Relaxed structures from a DFT study of Hf(NMe2)4 adsorbed on hydroxylated wurtzite ZnO(0001), with 5.6 bridging OH per nm²

They can include metastable forms and reference structures, such as a clean host or a free molecule. Learned potentials proposed many of the starting structures, and made any amorphous part.

A slab (C8H36HfN4O54Zn48), relaxed in r2SCAN+rVV10 with the first 54 atoms held:
151
Lattice="11.174 0 0 -5.587 9.677 0 0 0 36" pbc="T T F"
H 0.863 1.576 5
H 6.45 1.576 5
H 0.863 4.802 5
H 6.45 4.801 5
H 0.863 8.027 5
H 6.45 8.027 5
O 0.86 1.577 5.964
O 6.447 1.577 5.964
O 3.672 3.197 5.997
O 9.259 3.197 5.997
O 0.86 4.803 5.964
O 6.447 4.803 5.964
O -1.915 6.423 5.997
O 3.672 6.423 5.997
O 0.86 8.028 5.964
O 6.447 8.029 5.964
O -1.915 9.648 5.997
O 3.672 9.649 5.997
Zn 4.475 1.585 6.592
Zn 10.062 1.585 6.592
Zn 1.898 3.19 6.626
Zn 7.486 3.19 6.626
Zn -1.112 4.81 6.592
Zn 4.475 4.81 6.592
Zn -3.688 6.416 6.626
Zn 1.899 6.416 6.626
Zn -1.112 8.036 6.592
Zn 4.475 8.036 6.592
Zn -3.688 9.642 6.626
Zn 1.898 9.642 6.626
O 4.606 1.587 8.586
O 10.193 1.587 8.586
O 1.752 3.179 8.559
O 7.339 3.179 8.559
O -0.981 4.812 8.586
O 4.606 4.812 8.586
O 1.752 6.405 8.559
O 7.339 6.405 8.559
O -0.981 8.038 8.586
O 4.606 8.038 8.586
O -3.836 9.63 8.559
O 1.752 9.63 8.559
Zn 3.638 3.2 9.166
Zn 9.225 3.2 9.166
Zn -1.949 6.425 9.166
Zn 3.638 6.425 9.166
Zn -1.949 9.651 9.166
Zn 3.638 9.651 9.166
Zn 0.864 1.565 9.272
Zn 6.451 1.565 9.272
Zn 0.864 4.791 9.272
Zn 6.451 4.79 9.272
Zn 0.864 8.016 9.272
Zn 6.451 8.016 9.272
O 9.206 0.047 11.136
O 3.613 3.227 11.117
O 9.199 3.187 11.143
O -1.98 6.386 11.142
O 3.563 6.475 11.12
O -2 9.654 11.129
O 6.445 1.537 11.217
O 0.885 1.555 11.229
O 0.857 4.805 11.248
O 6.47 4.781 11.223
O 0.88 8.006 11.217
O 6.47 7.983 11.23
Zn 4.54 1.6 11.698
Zn 4.548 4.866 11.656
Zn -1.033 8.026 11.669
Zn 4.545 8.08 11.671
Zn 10.178 1.625 11.834
Zn -1.044 4.781 11.812
Zn 7.38 3.144 11.883
Zn 1.795 3.18 11.882
Zn 7.392 6.376 11.929
Zn -3.812 9.61 11.914
Zn 1.802 9.607 11.9
Zn 1.774 6.412 11.969
O 4.482 1.666 13.639
O 4.523 5.019 13.572
O -1.086 8.047 13.587
O 4.53 8.212 13.59
O -0.886 1.724 13.789
O -1.09 4.748 13.768
O 7.295 3.076 13.853
O 1.873 3.181 13.851
O -3.805 9.52 13.914
O 1.805 9.566 13.877
O 7.387 6.314 13.966
O 1.771 6.412 13.988
Zn 3.751 3.358 14.306
Zn -1.879 9.67 14.29
Zn 9.279 0.118 14.36
Zn 6.287 1.454 14.4
Zn 6.296 4.704 14.385
Zn -1.855 6.435 14.396
Zn 3.699 6.603 14.366
Zn 6.293 7.916 14.402
Zn 0.784 4.728 14.455
Zn 0.947 1.555 14.576
Zn 9.179 3.174 14.583
Zn 0.64 8.008 14.588
O 5.308 0.047 15.642
O 5.153 3.672 15.734
O 5.031 7.138 15.84
O -0.473 6.682 15.861
O 9.928 0.439 16.202
O 0.244 3.854 16.186
H 3.513 1.853 16.482
H 5.326 6.526 16.521
H -2.929 9.332 16.492
H 5.236 0.195 16.59
H 7.797 1.091 16.561
N 1.434 1.401 16.577
H 6.681 2.493 16.617
N 8.752 2.981 16.589
H 4.887 4.013 16.592
H -0.115 4.671 16.563
H 7.473 4.685 16.62
H -0.733 7.176 16.644
H 4.52 9.243 16.576
H 2.427 3.257 16.65
H -4.659 9.021 16.749
H -1.982 5.043 16.871
C 1.742 0.029 16.987
C 7.64 2.091 16.962
C 2.589 2.222 16.95
C 8.406 4.319 17.086
Hf -0.502 2.158 17.398
H 2.756 2.207 18.039
H 7.567 1.995 18.058
H -3.666 9.646 18.067
H 8.238 4.316 18.171
H 1.336 4.712 18.151
H 3.205 9.33 18.228
N 10.459 0.744 18.93
N -0.256 3.564 18.931
H 0.069 5.666 18.943
H 4.507 8.323 18.892
C 0.627 4.712 18.978
C 3.974 9.287 19
H 1.204 4.729 19.917
H 3.462 9.246 19.975
C 0.154 0.711 20.09
H 0.862 1.541 20.069
H 9.405 2.732 20.133
C -1.074 3.573 20.128
H -4.859 9.447 20.134
H -1.659 4.504 20.204
H -0.412 0.772 21.034
H -0.465 3.515 21.045

A slab (H12O54Zn48), relaxed in r2SCAN+rVV10 with the first 54 atoms held:
114
Lattice="11.174 0 0 -5.587 9.677 0 0 0 29" pbc="T T F"
H 0.863 1.576 5
H 6.45 1.576 5
H 0.863 4.802 5
H 6.45 4.801 5
H 0.863 8.027 5
H 6.45 8.027 5
O 0.86 1.577 5.964
O 6.447 1.577 5.964
O 3.672 3.197 5.997
O 9.259 3.197 5.997
O 0.86 4.803 5.964
O 6.447 4.803 5.964
O -1.915 6.423 5.997
O 3.672 6.423 5.997
O 0.86 8.028 5.964
O 6.447 8.029 5.964
O -1.915 9.648 5.997
O 3.672 9.649 5.997
Zn 4.475 1.585 6.592
Zn 10.062 1.585 6.592
Zn 1.898 3.19 6.626
Zn 7.486 3.19 6.626
Zn -1.112 4.81 6.592
Zn 4.475 4.81 6.592
Zn -3.688 6.416 6.626
Zn 1.899 6.416 6.626
Zn -1.112 8.036 6.592
Zn 4.475 8.036 6.592
Zn -3.688 9.642 6.626
Zn 1.898 9.642 6.626
O 4.606 1.587 8.586
O 10.193 1.587 8.586
O 1.752 3.179 8.559
O 7.339 3.179 8.559
O -0.981 4.812 8.586
O 4.606 4.812 8.586
O 1.752 6.405 8.559
O 7.339 6.405 8.559
O -0.981 8.038 8.586
O 4.606 8.038 8.586
O -3.836 9.63 8.559
O 1.752 9.63 8.559
Zn 3.638 3.2 9.166
Zn 9.225 3.2 9.166
Zn -1.949 6.425 9.166
Zn 3.638 6.425 9.166
Zn -1.949 9.651 9.166
Zn 3.638 9.651 9.166
Zn 0.864 1.565 9.272
Zn 6.451 1.565 9.272
Zn 0.864 4.791 9.272
Zn 6.451 4.79 9.272
Zn 0.864 8.016 9.272
Zn 6.451 8.016 9.272
O 3.585 3.212 11.138
O 9.187 3.203 11.112
O -1.999 6.423 11.128
O 3.584 6.432 11.126
O -2.018 9.652 11.136
O 3.572 9.658 11.11
O 6.455 1.548 11.224
O 0.904 1.57 11.228
O 0.9 4.798 11.23
O 6.462 4.78 11.241
O 0.88 8.014 11.231
O 6.479 8.02 11.241
Zn 4.542 1.589 11.689
Zn 10.156 1.577 11.661
Zn -1.013 4.812 11.675
Zn 4.539 4.828 11.705
Zn -1.033 8.044 11.685
Zn 4.547 8.053 11.669
Zn 7.388 3.144 11.896
Zn 7.375 6.396 11.925
Zn 1.777 3.183 11.98
Zn 1.787 6.411 11.973
Zn -3.816 9.642 11.984
Zn 1.785 9.622 11.959
O 4.506 1.621 13.621
O 10.128 1.607 13.562
O -1.042 4.832 13.596
O -1.088 8.062 13.613
O 4.528 8.12 13.58
O 4.538 4.896 13.652
O 7.419 3.101 13.896
O 1.801 3.187 13.984
O 7.376 6.335 13.97
O 1.811 6.422 13.973
O -3.831 9.613 14.027
O 1.782 9.62 13.951
Zn 3.689 0 14.335
Zn -1.843 3.203 14.293
Zn 3.711 3.253 14.322
Zn -1.863 6.428 14.313
Zn 9.28 0.033 14.375
Zn 6.338 4.677 14.373
Zn 3.723 6.529 14.379
Zn 6.281 7.968 14.449
Zn 6.259 1.542 14.548
Zn 0.616 1.58 14.639
Zn 0.687 4.818 14.586
Zn 0.665 8.031 14.569
O 5.262 0.019 15.698
O -0.319 3.268 15.683
O 5.34 3.302 15.67
O -0.308 6.465 15.691
O 5.084 7.002 15.837
O 10.553 0.364 15.864
H 5.139 9.249 16.386
H 5.381 6.369 16.497
H -0.467 3.073 16.612
H 5.266 3.321 16.628
H -0.422 6.46 16.645
H 5.158 0.045 16.653

The free adsorbate (C8H24HfN4), relaxed in r2SCAN+rVV10:
37
C8H24HfN4
Hf -0.005 -0.008 0
C -0.251 1.839 2.393
N 0.511 1.559 1.193
C 1.638 2.454 1.05
H 0.368 1.754 3.3
H -0.672 2.855 2.381
H -1.084 1.137 2.496
H 1.316 3.504 0.982
H 2.205 2.218 0.147
H 2.327 2.383 1.905
C -1.77 -2.392 1.138
N -0.575 -1.582 1.152
C 0.326 -1.951 2.225
H -2.333 -2.305 2.08
H -2.43 -2.082 0.325
H -1.538 -3.458 1
H 1.213 -1.305 2.229
H 0.678 -2.99 2.129
H -0.149 -1.855 3.213
C -2.418 1.715 -1.108
N -1.567 0.549 -1.176
C -1.886 -0.292 -2.312
H -3.478 1.438 -1.011
H -2.33 2.338 -2.012
H -2.15 2.333 -0.249
H -2.917 -0.676 -2.26
H -1.786 0.248 -3.266
H -1.216 -1.158 -2.355
C 1.926 0.33 -2.278
N 1.578 -0.535 -1.169
C 2.425 -1.703 -1.107
H 1.253 1.194 -2.324
H 2.953 0.716 -2.19
H 1.855 -0.192 -3.244
H 2.137 -2.343 -0.271
H 2.358 -2.305 -2.027
H 3.484 -1.432 -0.977
